Relaxed structures: C2/c Pd5B2(100) on I4/mcm Mo2B(101)

3 cells of Pd5B2(100) on 4 of Mo2B(101), with [001] along [010]; the film is strained by +1.0% and −2.0% in the plane and +0.9% along its normal. The learned potential PET-MAD placed the film on the substrate, for up to three pairs of terminations. DFT then relaxed up to 6 Å on each side of the interface, with the rest of the substrate held and the rest of the film rigid, and the same atoms of each slab alone.

The interface (52 B, 56 Mo and 60 Pd atoms), relaxed in r2SCAN+rVV10:
168
Lattice="-3.3442 4.4086 0 -11.6238 -8.8172 0 0 0 38.4" pbc="T T F"
Mo -13.916 -4.931 7.148
Mo -9.338 -4.931 7.148
Mo -8.104 -0.523 7.148
Mo -3.526 -0.523 7.148
B -9.584 -7.236 7.45
B -8.35 -2.828 7.45
B -3.772 -2.828 7.45
B -2.538 1.581 7.45
Mo -11.783 -6.59 7.586
Mo -10.549 -2.182 7.586
Mo -5.971 -2.182 7.586
Mo -4.737 2.227 7.586
Mo -11.671 -4.273 8.766
Mo -7.094 -4.273 8.766
Mo -5.86 0.136 8.766
Mo -1.282 0.136 8.766
B -10.565 -7.969 8.971
B -9.331 -3.56 8.971
B -4.753 -3.56 8.971
B -3.519 0.849 8.971
Mo -9.493 -5.952 9.399
Mo -8.26 -1.543 9.399
Mo -3.682 -1.543 9.399
Mo -2.448 2.866 9.399
Mo -11.822 -6.693 10.568
Mo -10.588 -2.284 10.568
Mo -6.01 -2.284 10.568
Mo -4.776 2.125 10.568
B -10.725 -4.649 10.948
B -6.147 -4.649 10.948
B -4.913 -0.241 10.948
B -0.335 -0.24 10.948
Mo -12.969 -4.036 11.158
Mo -8.39 -4.036 11.158
Mo -7.157 0.372 11.158
Mo -2.579 0.372 11.158
Mo -9.594 -6.098 12.381
Mo -8.36 -1.69 12.381
Mo -3.782 -1.69 12.381
Mo -2.549 2.719 12.381
B -11.883 -5.541 12.67
B -7.305 -5.541 12.67
B -6.071 -1.133 12.67
B -1.493 -1.133 12.67
Mo -11.964 -7.896 12.96
Mo -10.73 -3.487 12.96
Mo -6.152 -3.487 12.96
Mo -4.918 0.921 12.96
Mo -13.034 -4.092 14.213
Mo -8.466 -4.091 14.222
Mo -7.229 0.309 14.198
Mo -2.64 0.319 14.16
B -13.053 -6.432 14.415
B -8.482 -6.424 14.414
B -7.261 -2.009 14.417
B -2.666 -2.017 14.368
Mo -4.982 -1.529 14.747
Mo -10.804 -5.924 14.803
Mo -9.566 -1.517 14.791
Mo -3.746 2.878 14.758
Mo -6.288 -3.523 15.939
Mo -5.057 0.832 15.884
Mo -12.112 -7.989 15.979
Mo -10.906 -3.532 16.024
B -2.828 1.324 16.326
B -9.902 -7.485 16.425
B -8.646 -3.052 16.426
B -7.354 1.309 16.373
Mo -2.77 -1.016 16.48
Mo -13.182 -5.447 16.579
Mo -8.627 -5.4 16.578
Mo -7.335 -0.987 16.598
Mo -4.999 -1.569 17.709
Mo -9.671 -1.415 17.737
B -3.862 0.479 17.837
Mo -3.918 2.742 17.782
Mo -10.959 -5.979 17.864
B -14.269 -3.908 17.916
B -9.645 -3.8 17.901
B -8.402 0.566 17.904
Mo -7.323 -3.265 18.305
Mo -1.675 0.822 18.274
Mo -6.043 1.134 18.321
Mo -12.061 -3.442 18.382
Pd -8.73 -5.19 19.44
Pd -13.533 -5.604 19.478
Pd -6.591 -1.034 19.754
Pd -9.963 -2.719 19.899
Pd -11.404 -7.691 20.039
Pd -4.064 -1.981 20.175
Pd -3.713 0.685 20.182
Pd -8.945 -0.012 20.274
Pd -4.79 3.178 20.413
Pd -11.232 -5.118 20.718
B -1.693 0.722 21.038
B -5.684 1.284 21.034
Pd -7.692 -3.004 21.144
Pd -12.356 -2.729 21.188
B -13.357 -4.558 21.363
B -5.697 -2.456 21.39
B -9.376 -5.083 21.55
B -9.275 -1.64 21.562
Pd -5.469 -0.528 22.192
Pd -1.983 2.351 22.205
Pd -11.709 -8.485 22.558
Pd -7.591 -5.283 22.596
Pd -3.811 -2.85 22.6
Pd -9.894 -3.424 22.674
Pd -2.744 -0.183 23.13
Pd -4.546 1.928 23.182
Pd -8.316 -1.015 23.326
Pd -10.32 -6.072 23.387
Pd -12.45 -4.255 23.426
Pd -6.355 -2.971 23.46
B -2.791 -1.936 24.426
B -2.948 1.39 24.508
B -10.617 -7.835 24.623
B -6.617 -4.851 24.609
B -10.646 -4.408 24.661
B -6.734 -1.437 24.803
Pd -12.56 -6.965 24.895
Pd -4.709 -1.056 24.92
Pd -8.604 -4.008 25.002
Pd -10.967 -2.288 24.994
Pd -3.193 3.534 24.999
Pd -7.013 0.657 25.083
Pd -10.135 -6.156 26.1
Pd -12.36 -4.373 26.098
Pd -6.26 -3.216 26.1
Pd -8.485 -1.434 26.098
Pd -2.386 -0.277 26.1
Pd -4.611 1.505 26.098
Pd -11.494 -8.204 27.383
Pd -7.619 -5.265 27.383
Pd -10.023 -3.614 27.381
Pd -3.744 -2.326 27.383
Pd -6.149 -0.675 27.381
Pd -2.274 2.264 27.381
B -11.851 -6.067 27.493
B -7.977 -3.128 27.493
B -11.986 -2.694 27.489
B -4.102 -0.189 27.493
B -8.112 0.245 27.489
B -4.237 3.184 27.489
Pd -10.04 -6.171 28.777
Pd -12.368 -4.466 28.774
Pd -6.166 -3.232 28.777
Pd -8.494 -1.526 28.774
Pd -2.291 -0.292 28.777
Pd -4.619 1.413 28.774
Pd -12.44 -7.004 29.957
Pd -8.565 -4.065 29.957
Pd -10.919 -2.379 29.956
Pd -4.691 -1.125 29.957
Pd -7.044 0.56 29.956
Pd -3.17 3.499 29.956
B -9.209 -5.864 30.78
B -12.888 -5.178 30.777
B -5.335 -2.925 30.78
B -9.014 -2.239 30.777
B -1.46 0.014 30.78
B -5.139 0.7 30.777
Pd -10.106 -7.652 31.254
Pd -10.925 -4.802 31.255
Pd -6.231 -4.713 31.254
Pd -7.051 -1.863 31.255
Pd -2.357 -1.774 31.254
Pd -3.176 1.077 31.255

The strained slab of C2/c Pd5B2(100) alone (24 B and 60 Pd atoms), relaxed in r2SCAN+rVV10:
84
Lattice="-3.3442 4.4086 0 -11.6238 -8.8172 0 0 0 25.6" pbc="T T F"
Pd -11.672 -8.261 7.039
Pd -7.797 -5.322 7.039
Pd -10.058 -3.564 7.039
Pd -3.923 -2.383 7.039
Pd -6.183 -0.625 7.039
Pd -2.309 2.314 7.039
Pd -11.532 -5.721 8.223
Pd -12.542 -3.014 8.224
Pd -7.658 -2.781 8.224
Pd -8.668 -0.075 8.224
Pd -3.783 0.158 8.224
Pd -4.793 2.864 8.224
B -9.482 -5.211 8.311
B -13.585 -4.851 8.311
B -5.607 -2.272 8.311
B -9.711 -1.912 8.312
B -1.733 0.667 8.311
B -5.836 1.027 8.311
Pd -11.643 -8.383 9.704
Pd -7.768 -5.444 9.704
Pd -9.949 -3.626 9.704
Pd -3.894 -2.505 9.704
Pd -6.074 -0.686 9.704
Pd -2.2 2.253 9.704
Pd -12.423 -4.415 10.649
Pd -8.548 -1.476 10.649
Pd -4.674 1.463 10.649
Pd -10.216 -6.214 10.651
Pd -6.341 -3.274 10.651
Pd -2.466 -0.335 10.651
B -10.567 -7.923 11.859
B -6.692 -4.984 11.859
B -10.682 -4.536 11.858
B -2.818 -2.045 11.859
B -6.808 -1.598 11.858
B -2.933 1.341 11.858
Pd -12.528 -7.031 12.159
Pd -8.653 -4.092 12.159
Pd -11.013 -2.408 12.159
Pd -4.779 -1.153 12.159
Pd -7.138 0.531 12.159
Pd -3.264 3.47 12.159
Pd -10.175 -6.247 13.356
Pd -12.401 -4.464 13.353
Pd -6.301 -3.308 13.356
Pd -8.526 -1.525 13.353
Pd -2.426 -0.369 13.356
Pd -4.652 1.414 13.353
Pd -11.534 -8.295 14.638
Pd -7.66 -5.356 14.638
Pd -10.064 -3.705 14.637
Pd -3.785 -2.417 14.638
Pd -6.189 -0.766 14.637
Pd -2.315 2.173 14.637
B -11.892 -6.159 14.749
B -8.018 -3.22 14.749
B -12.027 -2.786 14.745
B -4.143 -0.28 14.749
B -8.153 0.154 14.745
B -4.278 3.093 14.745
Pd -10.081 -6.262 16.033
Pd -12.409 -4.557 16.03
Pd -6.206 -3.323 16.033
Pd -8.534 -1.618 16.03
Pd -2.332 -0.384 16.033
Pd -4.66 1.321 16.03
Pd -12.481 -7.095 17.213
Pd -8.606 -4.156 17.213
Pd -10.96 -2.47 17.211
Pd -4.731 -1.217 17.213
Pd -7.085 0.469 17.211
Pd -3.21 3.408 17.211
B -9.25 -5.955 18.035
B -12.929 -5.27 18.033
B -5.375 -3.016 18.035
B -9.055 -2.331 18.033
B -1.501 -0.077 18.035
B -5.18 0.608 18.033
Pd -10.966 -4.893 18.511
Pd -13.491 -3.335 18.51
Pd -7.091 -1.954 18.511
Pd -9.616 -0.395 18.51
Pd -3.217 0.985 18.511
Pd -5.742 2.544 18.51

The interface (52 B, 56 Mo and 60 Pd atoms), relaxed in r2SCAN+rVV10:
168
Lattice="-3.3442 4.4086 0 -11.6238 -8.8172 0 0 0 38.4" pbc="T T F"
Mo -13.916 -4.931 7.099
Mo -9.338 -4.931 7.099
Mo -8.104 -0.523 7.099
Mo -3.526 -0.523 7.099
B -9.584 -7.236 7.401
B -8.35 -2.828 7.401
B -3.772 -2.828 7.401
B -2.538 1.581 7.401
Mo -11.783 -6.59 7.536
Mo -10.549 -2.182 7.536
Mo -5.971 -2.182 7.536
Mo -4.737 2.227 7.536
Mo -11.671 -4.273 8.716
Mo -7.094 -4.273 8.716
Mo -5.86 0.136 8.716
Mo -1.282 0.136 8.716
B -10.565 -7.969 8.921
B -9.331 -3.56 8.921
B -4.753 -3.56 8.921
B -3.519 0.849 8.921
Mo -9.493 -5.952 9.349
Mo -8.26 -1.543 9.349
Mo -3.682 -1.543 9.349
Mo -2.448 2.866 9.349
Mo -11.822 -6.693 10.518
Mo -10.588 -2.284 10.518
Mo -6.01 -2.284 10.518
Mo -4.776 2.125 10.518
B -10.725 -4.649 10.899
B -6.147 -4.649 10.899
B -4.913 -0.241 10.899
B -0.335 -0.24 10.899
Mo -12.969 -4.036 11.108
Mo -8.39 -4.036 11.108
Mo -7.157 0.372 11.108
Mo -2.579 0.372 11.108
Mo -9.594 -6.098 12.331
Mo -8.36 -1.69 12.331
Mo -3.782 -1.69 12.331
Mo -2.549 2.719 12.331
B -11.883 -5.541 12.62
B -7.305 -5.541 12.62
B -6.071 -1.133 12.62
B -1.493 -1.133 12.62
Mo -11.964 -7.896 12.91
Mo -10.73 -3.487 12.91
Mo -6.152 -3.487 12.91
Mo -4.918 0.921 12.91
Mo -13.052 -4.082 14.123
Mo -8.455 -4.074 14.099
Mo -7.218 0.276 14.171
Mo -2.648 0.292 14.172
B -13.076 -6.419 14.346
B -8.474 -6.391 14.294
B -7.269 -2.05 14.439
B -6.04 2.34 14.421
Mo -10.806 -5.92 14.692
Mo -9.57 -1.481 14.722
Mo -4.991 -1.529 14.748
Mo -3.758 2.877 14.743
Mo -10.898 -3.535 15.774
Mo -12.113 -7.934 15.887
Mo -6.235 -3.562 15.98
Mo -4.976 0.813 15.953
B -8.659 -3.03 16.181
B -9.9 -7.43 16.273
B -7.292 1.35 16.279
Mo -8.627 -5.377 16.429
B -2.749 1.359 16.41
Mo -13.151 -5.369 16.489
Mo -7.356 -1.012 16.602
Mo -2.748 -1.019 16.56
Mo -10.958 -5.865 17.708
B -9.736 -3.878 17.707
B -10.821 -8.188 17.76
Mo -9.688 -1.661 17.784
Mo -5.04 -1.646 17.832
Mo -3.823 2.968 17.758
B -3.708 0.591 17.879
Mo -7.581 -3.503 18.11
Mo -11.917 -3.209 18.117
B -8.442 0.439 18.079
Mo -6.115 0.942 18.249
Mo -1.477 0.987 18.39
Pd -7.386 -1.27 19.602
Pd -2.846 -1.141 19.648
B -4.487 -3.307 19.667
B -12.454 -6.229 19.824
B -4.973 -0.33 19.81
Pd -10.557 -7.388 19.927
Pd -3.766 1.472 19.944
B -4.073 3.666 20.011
Pd -11.206 -4.616 20.148
Pd -6.325 -4.31 20.1
B -8.168 -3.154 20.329
B -11.846 -2.575 20.343
Pd -13.869 -5.384 21.145
Pd -8.785 -5.065 21.143
Pd -5.11 -1.956 21.105
Pd -6.237 0.72 21.142
Pd -9.887 -2.378 21.193
Pd -1.257 0.848 21.243
Pd -12.426 -3.219 22.322
Pd -7.424 -2.89 22.322
Pd -3.67 0.034 22.301
Pd -4.721 2.706 22.275
Pd -11.337 -5.962 22.378
Pd -8.445 -0.245 22.387
B -8.932 -1.982 23.534
B -1.889 -0.073 23.506
B -5.06 0.992 23.549
B -9.584 -5.968 23.591
B -12.793 -4.958 23.563
B -5.697 -3.028 23.626
Pd -11.439 -8.469 23.732
Pd -7.546 -5.479 23.718
Pd -9.937 -3.825 23.699
Pd -3.682 -2.519 23.712
Pd -6.038 -0.868 23.744
Pd -2.208 2.055 23.741
Pd -11.325 -5.862 25.016
Pd -12.442 -3.239 25.013
Pd -7.451 -2.923 25.016
Pd -8.568 -0.3 25.013
Pd -3.576 0.016 25.016
Pd -4.693 2.639 25.013
Pd -13.821 -5.271 26.254
Pd -8.983 -5.082 26.256
Pd -9.946 -2.332 26.254
Pd -5.109 -2.143 26.256
Pd -6.072 0.607 26.254
Pd -1.234 0.796 26.256
B -10.815 -7.544 26.482
B -6.941 -4.605 26.482
B -10.949 -4.175 26.48
B -3.066 -1.666 26.482
B -7.075 -1.236 26.48
B -3.2 1.703 26.48
Pd -11.269 -5.889 27.725
Pd -12.423 -3.293 27.722
Pd -7.395 -2.95 27.725
Pd -8.548 -0.354 27.722
Pd -3.52 -0.011 27.725
Pd -4.673 2.585 27.722
Pd -11.548 -8.489 28.673
Pd -7.673 -5.55 28.673
Pd -9.845 -3.723 28.672
Pd -3.799 -2.611 28.673
Pd -5.971 -0.784 28.672
Pd -2.096 2.155 28.672
B -12.017 -6.912 30.056
B -8.143 -3.973 30.056
B -11.242 -2.852 30.054
B -4.268 -1.034 30.056
B -7.368 0.087 30.054
B -3.493 3.026 30.054
Pd -9.964 -6.416 30.17
Pd -12.273 -4.695 30.17
Pd -6.089 -3.477 30.17
Pd -8.399 -1.755 30.17
Pd -2.215 -0.538 30.17
Pd -4.524 1.184 30.17
Pd -11.436 -8.569 31.341
Pd -7.562 -5.63 31.341
Pd -9.807 -3.859 31.34
Pd -3.687 -2.691 31.341
Pd -5.933 -0.92 31.34
Pd -2.058 2.019 31.34

The strained slab of C2/c Pd5B2(100) alone (24 B and 60 Pd atoms), relaxed in r2SCAN+rVV10:
84
Lattice="-3.3442 4.4086 0 -11.6238 -8.8172 0 0 0 25.6" pbc="T T F"
Pd -10.507 -7.294 7.087
Pd -11.322 -4.439 7.087
Pd -6.63 -4.353 7.087
Pd -7.445 -1.498 7.088
Pd -2.757 -1.416 7.088
Pd -3.571 1.44 7.088
B -12.241 -6.21 7.51
B -8.364 -3.27 7.509
B -11.898 -2.477 7.508
B -4.491 -0.332 7.511
B -8.021 0.464 7.51
B -4.148 3.401 7.51
Pd -13.88 -5.299 8.368
Pd -8.989 -5.06 8.363
Pd -10.006 -2.359 8.363
Pd -5.114 -2.121 8.368
Pd -6.13 0.58 8.368
Pd -1.239 0.818 8.367
Pd -11.403 -5.899 9.525
Pd -12.42 -3.197 9.524
Pd -7.531 -2.961 9.525
Pd -8.547 -0.261 9.524
Pd -3.655 -0.021 9.526
Pd -4.672 2.68 9.525
B -9.595 -5.989 10.811
B -12.824 -4.965 10.807
B -5.721 -3.05 10.808
B -8.95 -2.026 10.81
B -1.846 -0.11 10.81
B -5.076 0.913 10.809
Pd -11.435 -8.438 10.92
Pd -7.561 -5.498 10.919
Pd -9.969 -3.853 10.921
Pd -3.687 -2.56 10.921
Pd -6.094 -0.914 10.922
Pd -2.219 2.026 10.923
Pd -11.321 -5.906 12.215
Pd -12.438 -3.283 12.213
Pd -7.446 -2.967 12.215
Pd -8.563 -0.344 12.213
Pd -3.571 -0.028 12.215
Pd -4.688 2.595 12.213
Pd -13.816 -5.315 13.453
Pd -8.979 -5.126 13.455
Pd -9.942 -2.376 13.453
Pd -5.104 -2.187 13.455
Pd -6.067 0.563 13.453
Pd -1.229 0.752 13.455
B -10.81 -7.588 13.682
B -6.936 -4.649 13.682
B -10.945 -4.219 13.679
B -3.061 -1.71 13.682
B -7.07 -1.28 13.679
B -3.195 1.659 13.679
Pd -11.265 -5.933 14.924
Pd -12.418 -3.337 14.922
Pd -7.39 -2.994 14.924
Pd -8.543 -0.398 14.922
Pd -3.515 -0.055 14.924
Pd -4.669 2.541 14.922
Pd -11.543 -8.533 15.873
Pd -7.669 -5.593 15.873
Pd -9.841 -3.767 15.871
Pd -3.794 -2.654 15.873
Pd -5.966 -0.828 15.871
Pd -2.091 2.111 15.871
B -12.012 -6.956 17.256
B -8.138 -4.017 17.256
B -11.238 -2.896 17.254
B -4.263 -1.078 17.256
B -7.363 0.043 17.254
B -3.489 2.982 17.254
Pd -9.959 -6.46 17.369
Pd -12.268 -4.739 17.369
Pd -6.084 -3.521 17.369
Pd -8.394 -1.799 17.369
Pd -2.21 -0.581 17.369
Pd -4.519 1.14 17.369
Pd -11.431 -8.613 18.54
Pd -7.557 -5.674 18.54
Pd -9.803 -3.903 18.54
Pd -3.682 -2.735 18.54
Pd -5.928 -0.964 18.54
Pd -2.054 1.975 18.54

The interface (52 B, 56 Mo and 60 Pd atoms), relaxed in r2SCAN+rVV10:
168
Lattice="-3.3442 4.4086 0 -11.6238 -8.8172 0 0 0 38.4" pbc="T T F"
Mo -13.916 -4.931 7.042
Mo -9.338 -4.931 7.042
Mo -8.104 -0.523 7.042
Mo -3.526 -0.523 7.042
B -9.584 -7.236 7.343
B -8.35 -2.828 7.343
B -3.772 -2.828 7.343
B -2.538 1.581 7.343
Mo -11.783 -6.59 7.479
Mo -10.549 -2.182 7.479
Mo -5.971 -2.182 7.479
Mo -4.737 2.227 7.479
Mo -11.671 -4.273 8.659
Mo -7.094 -4.273 8.659
Mo -5.86 0.136 8.659
Mo -1.282 0.136 8.659
B -10.565 -7.969 8.864
B -9.331 -3.56 8.864
B -4.753 -3.56 8.864
B -3.519 0.849 8.864
Mo -9.493 -5.952 9.292
Mo -8.26 -1.543 9.292
Mo -3.682 -1.543 9.292
Mo -2.448 2.866 9.292
Mo -11.822 -6.693 10.461
Mo -10.588 -2.284 10.461
Mo -6.01 -2.284 10.461
Mo -4.776 2.125 10.461
B -10.725 -4.649 10.841
B -6.147 -4.649 10.841
B -4.913 -0.241 10.841
B -0.335 -0.24 10.841
Mo -12.969 -4.036 11.051
Mo -8.39 -4.036 11.051
Mo -7.157 0.372 11.051
Mo -2.579 0.372 11.051
Mo -9.594 -6.098 12.274
Mo -8.36 -1.69 12.274
Mo -3.782 -1.69 12.274
Mo -2.549 2.719 12.274
B -11.883 -5.541 12.563
B -7.305 -5.541 12.563
B -6.071 -1.133 12.563
B -1.493 -1.133 12.563
Mo -11.964 -7.896 12.853
Mo -10.73 -3.487 12.853
Mo -6.152 -3.487 12.853
Mo -4.918 0.921 12.853
Mo -7.22 0.342 14.034
Mo -13.024 -4.095 14.143
Mo -8.469 -4.088 14.091
Mo -2.639 0.331 14.092
B -7.245 -1.99 14.231
B -13.054 -6.417 14.33
B -8.486 -6.432 14.314
B -2.649 -1.991 14.281
Mo -9.571 -1.521 14.64
Mo -4.981 -1.506 14.643
Mo -10.782 -5.918 14.704
Mo -3.741 2.92 14.703
Mo -6.295 -3.531 15.737
Mo -5.071 0.856 15.823
Mo -12.1 -7.928 15.916
Mo -10.863 -3.53 15.914
B -4.068 -3.044 16.188
B -13.19 -3.069 16.347
B -8.616 -3.054 16.264
Mo -7.356 -0.969 16.322
B -2.847 1.357 16.26
Mo -13.136 -5.418 16.542
Mo -8.582 -5.37 16.468
Mo -2.778 -1.026 16.458
Mo -9.626 -1.441 17.549
B -5.114 -3.866 17.661
Mo -5.098 -1.607 17.686
B -3.884 0.551 17.709
Mo -3.878 2.872 17.727
Mo -10.775 -5.927 17.78
B -14.158 -3.837 17.774
B -9.586 -3.779 17.879
Mo -7.255 -3.041 18.142
Mo -6.288 0.789 18.122
Mo -1.704 0.936 18.186
Mo -11.904 -3.304 18.315
Pd -8.278 -5.112 19.319
Pd -12.882 -5.536 19.531
Pd -3.052 -1.35 19.458
Pd -11.378 -8.058 19.83
Pd -4.297 0.986 19.79
Pd -9.215 -2.264 19.898
Pd -5.207 -3.817 19.963
Pd -6.336 -1.221 20.276
Pd -10.515 -4.483 20.593
B -7.292 -3.172 20.561
B -6.405 0.966 20.567
B -11.317 -6.303 20.995
Pd -12.481 -2.598 21.015
B -14.241 -5.199 21.268
Pd -2.134 1.506 21.326
B -3.207 -0.253 21.351
Pd -4.595 3.151 21.39
B -10.496 -2.512 21.559
Pd -7.295 -4.837 22.037
Pd -3.801 -2.149 22.143
Pd -4.969 0.476 22.314
Pd -12.477 -5.15 22.407
Pd -8.463 -2.33 22.371
Pd -11.333 -7.829 22.496
Pd -9.877 -5.704 23.521
Pd -10.898 -3.04 23.541
Pd -6.104 -2.938 23.615
Pd -2.388 -0.045 23.603
B -8.76 -3.968 23.709
Pd -7.141 -0.186 23.669
B -5.297 2.205 23.716
Pd -3.217 2.76 23.674
B -9.142 -0.678 23.809
B -12.937 -7.03 23.897
B -5.174 -1.104 23.903
B -12.924 -3.447 23.972
Pd -11.391 -7.865 25.073
Pd -12.527 -5.26 25.073
Pd -7.517 -4.925 25.073
Pd -8.652 -2.321 25.073
Pd -3.642 -1.986 25.073
Pd -4.778 0.618 25.073
Pd -10.067 -4.477 26.05
Pd -12.278 -2.675 26.052
Pd -6.193 -1.539 26.05
Pd -8.404 0.264 26.052
Pd -2.318 1.401 26.05
Pd -4.529 3.204 26.052
B -8.603 -5.357 27.276
B -11.818 -4.322 27.276
B -4.728 -2.418 27.276
B -7.943 -1.383 27.276
B -0.854 0.521 27.276
B -4.069 1.556 27.276
Pd -11.498 -6.461 27.56
Pd -13.851 -4.773 27.556
Pd -7.624 -3.522 27.56
Pd -9.976 -1.834 27.556
Pd -3.749 -0.583 27.56
Pd -6.101 1.105 27.556
Pd -10.111 -4.414 28.741
Pd -12.318 -2.616 28.741
Pd -6.236 -1.475 28.741
Pd -8.444 0.323 28.741
Pd -2.362 1.464 28.741
Pd -4.569 3.262 28.741
Pd -11.46 -7.896 30.105
Pd -12.476 -5.193 30.104
Pd -7.586 -4.957 30.105
Pd -8.602 -2.254 30.104
Pd -3.711 -2.018 30.105
Pd -4.727 0.685 30.104
B -10.448 -6.046 30.189
B -6.573 -3.107 30.189
B -10.655 -2.73 30.186
B -2.699 -0.168 30.189
B -6.781 0.209 30.186
B -2.906 3.149 30.186
Pd -10.081 -4.365 31.406
Pd -12.371 -2.629 31.406
Pd -6.207 -1.426 31.406
Pd -8.496 0.31 31.406
Pd -2.332 1.513 31.406
Pd -4.621 3.249 31.406

The strained slab of C2/c Pd5B2(100) alone (24 B and 60 Pd atoms), relaxed in r2SCAN+rVV10:
84
Lattice="-3.3442 4.4086 0 -11.6238 -8.8172 0 0 0 25.6" pbc="T T F"
Pd -11.399 -7.898 6.954
Pd -12.461 -5.231 6.954
Pd -7.524 -4.96 6.954
Pd -8.586 -2.293 6.954
Pd -3.65 -2.021 6.954
Pd -4.712 0.646 6.954
B -11.013 -6.216 8.156
B -14.185 -5.149 8.157
B -7.139 -3.277 8.157
B -10.31 -2.21 8.158
B -3.264 -0.338 8.156
B -6.436 0.729 8.157
Pd -10.017 -4.38 8.298
Pd -12.347 -2.675 8.298
Pd -6.142 -1.441 8.298
Pd -8.473 0.264 8.298
Pd -2.268 1.498 8.298
Pd -4.598 3.203 8.297
Pd -11.34 -7.875 9.615
Pd -12.499 -5.281 9.615
Pd -7.467 -4.935 9.615
Pd -8.625 -2.341 9.615
Pd -3.592 -1.996 9.615
Pd -4.751 0.598 9.615
Pd -9.984 -5.805 10.82
Pd -10.984 -3.089 10.821
Pd -6.11 -2.865 10.82
Pd -7.109 -0.149 10.821
Pd -2.235 0.073 10.82
Pd -3.234 2.789 10.821
B -12.876 -6.922 11.08
B -9.002 -3.982 11.08
B -13.003 -3.547 11.081
B -5.127 -1.043 11.08
B -9.128 -0.608 11.081
B -5.254 2.331 11.08
Pd -11.405 -7.806 12.31
Pd -12.54 -5.202 12.31
Pd -7.531 -4.867 12.31
Pd -8.666 -2.263 12.31
Pd -3.656 -1.928 12.31
Pd -4.791 0.676 12.31
Pd -10.081 -4.419 13.288
Pd -12.292 -2.616 13.289
Pd -6.206 -1.48 13.288
Pd -8.417 0.323 13.289
Pd -2.332 1.459 13.288
Pd -4.543 3.262 13.289
B -8.616 -5.299 14.513
B -11.831 -4.264 14.513
B -4.742 -2.36 14.513
B -7.957 -1.325 14.513
B -0.867 0.579 14.513
B -4.082 1.614 14.513
Pd -11.512 -6.402 14.797
Pd -13.864 -4.715 14.793
Pd -7.637 -3.463 14.797
Pd -9.99 -1.776 14.793
Pd -3.763 -0.524 14.797
Pd -6.115 1.164 14.793
Pd -10.125 -4.356 15.978
Pd -12.332 -2.558 15.978
Pd -6.25 -1.417 15.978
Pd -8.457 0.381 15.978
Pd -2.376 1.522 15.978
Pd -4.583 3.32 15.978
Pd -11.474 -7.838 17.342
Pd -12.49 -5.135 17.341
Pd -7.6 -4.899 17.342
Pd -8.615 -2.195 17.341
Pd -3.725 -1.96 17.342
Pd -4.741 0.744 17.341
B -10.462 -5.988 17.426
B -6.587 -3.049 17.426
B -10.669 -2.671 17.423
B -2.712 -0.11 17.426
B -6.795 0.268 17.423
B -2.92 3.207 17.423
Pd -10.095 -4.307 18.643
Pd -12.384 -2.571 18.643
Pd -6.22 -1.368 18.643
Pd -8.51 0.368 18.643
Pd -2.346 1.571 18.643
Pd -4.635 3.307 18.643
